Relaxed structures: Pm-3m TbHg(111) on P63/mmc Ru(0001)

1 cell of TbHg(111) on 4 of Ru(0001), with [1-10] along [11-20]; the film is strained by +3.3% and +3.3% in the plane and −1.8% along its normal. The learned potential PET-MAD placed the film on the substrate, for up to three pairs of terminations. DFT then relaxed up to 6 Å on each side of the interface, with the rest of the substrate held and the rest of the film rigid, and the same atoms of each slab alone.

The interface (6 Hg, 24 Ru and 6 Tb atoms), relaxed in r2SCAN+rVV10:
36
Lattice="5.3983 0 0 -2.6992 4.6751 0 0 0 38.4" pbc="T T F"
Ru 0.001 1.557 7.47
Ru 2.7 1.557 7.47
Ru -1.349 3.895 7.47
Ru 1.35 3.895 7.47
Ru 1.35 0.779 9.523
Ru 4.049 0.779 9.523
Ru 0 3.117 9.523
Ru 2.699 3.117 9.523
Ru -0.001 1.557 11.674
Ru 2.699 1.557 11.674
Ru -1.35 3.895 11.674
Ru 1.349 3.895 11.674
Ru 1.339 0.797 13.816
Ru 4.036 0.784 13.796
Ru -0.001 3.115 13.814
Ru 2.676 3.113 13.816
Ru -0.025 1.548 15.949
Ru -1.357 3.896 15.858
Ru 1.342 3.918 15.949
Ru 2.711 1.548 15.952
Ru 1.338 0.719 17.981
Ru -0.062 3.15 17.975
Ru 2.739 3.15 17.98
Ru 4.039 0.783 18.103
Tb 1.347 2.323 20.14
Hg -1.349 3.877 20.465
Tb 4.048 0.754 21.41
Hg 1.34 2.303 23.02
Tb -1.354 3.863 23.569
Hg 4.022 0.76 24.832
Tb 1.323 2.319 25.879
Hg -1.383 3.883 26.882
Tb 4.018 0.756 27.924
Hg 1.322 2.324 29.11
Tb -1.372 3.875 29.945
Hg 4.022 0.768 30.862

The strained slab of Pm-3m TbHg(111) alone (6 Hg and 6 Tb atoms), relaxed in r2SCAN+rVV10:
12
Lattice="5.3983 0 0 -2.6992 4.6751 0 0 0 25.6" pbc="T T F"
Tb 1.324 2.302 7.346
Hg -1.389 3.869 7.979
Tb 4.041 0.728 9.199
Hg 1.336 2.289 10.295
Tb -1.352 3.841 11.202
Hg 4.025 0.737 12.302
Tb 1.326 2.296 13.349
Hg -1.379 3.86 14.352
Tb 4.022 0.733 15.393
Hg 1.326 2.301 16.579
Tb -1.369 3.852 17.415
Hg 4.026 0.746 18.331

The interface (6 Hg, 24 Ru and 6 Tb atoms), relaxed in r2SCAN+rVV10:
36
Lattice="5.3983 0 0 -2.6992 4.6751 0 0 0 38.4" pbc="T T F"
Ru 0.001 1.557 7.344
Ru 2.7 1.557 7.344
Ru -1.349 3.895 7.344
Ru 1.35 3.895 7.344
Ru 1.35 0.779 9.396
Ru 4.049 0.779 9.396
Ru 0 3.117 9.396
Ru 2.699 3.117 9.396
Ru -0.001 1.557 11.548
Ru 2.699 1.557 11.548
Ru -1.35 3.895 11.548
Ru 1.349 3.895 11.548
Ru 1.348 0.779 13.69
Ru 4.037 0.781 13.686
Ru -0.009 3.124 13.686
Ru 2.692 3.119 13.669
Ru -0.003 1.559 15.773
Ru 2.698 1.561 15.812
Ru -1.354 3.893 15.812
Ru 1.347 3.896 15.812
Ru 1.368 0.767 17.863
Ru 4.021 0.763 17.86
Ru -0.001 3.147 17.86
Ru 2.69 3.12 17.894
Hg 0 1.558 20.135
Tb 2.7 0 20.472
Hg 2.714 3.109 21.828
Tb 0.013 1.551 23.03
Hg 0.014 4.667 23.913
Tb 2.717 3.108 24.98
Hg 0.018 1.549 26.027
Tb 0.023 4.662 27.091
Hg 2.715 3.101 28.095
Tb 0.027 1.541 29.207
Hg 0.018 4.663 30.463
Tb 2.721 3.101 31.063

The strained slab of Pm-3m TbHg(111) alone (6 Hg and 6 Tb atoms), relaxed in r2SCAN+rVV10:
12
Lattice="5.3983 0 0 -2.6992 4.6751 0 0 0 25.6" pbc="T T F"
Hg 0.046 1.535 7.329
Tb 0.033 4.658 8.177
Hg 2.738 3.097 9.028
Tb 0.037 1.534 10.231
Hg 0.049 4.647 11.243
Tb 2.741 3.092 12.248
Hg 0.041 1.534 13.295
Tb 0.046 4.647 14.359
Hg 2.738 3.085 15.363
Tb 0.05 1.526 16.475
Hg 0.041 4.647 17.731
Tb 2.744 3.086 18.331
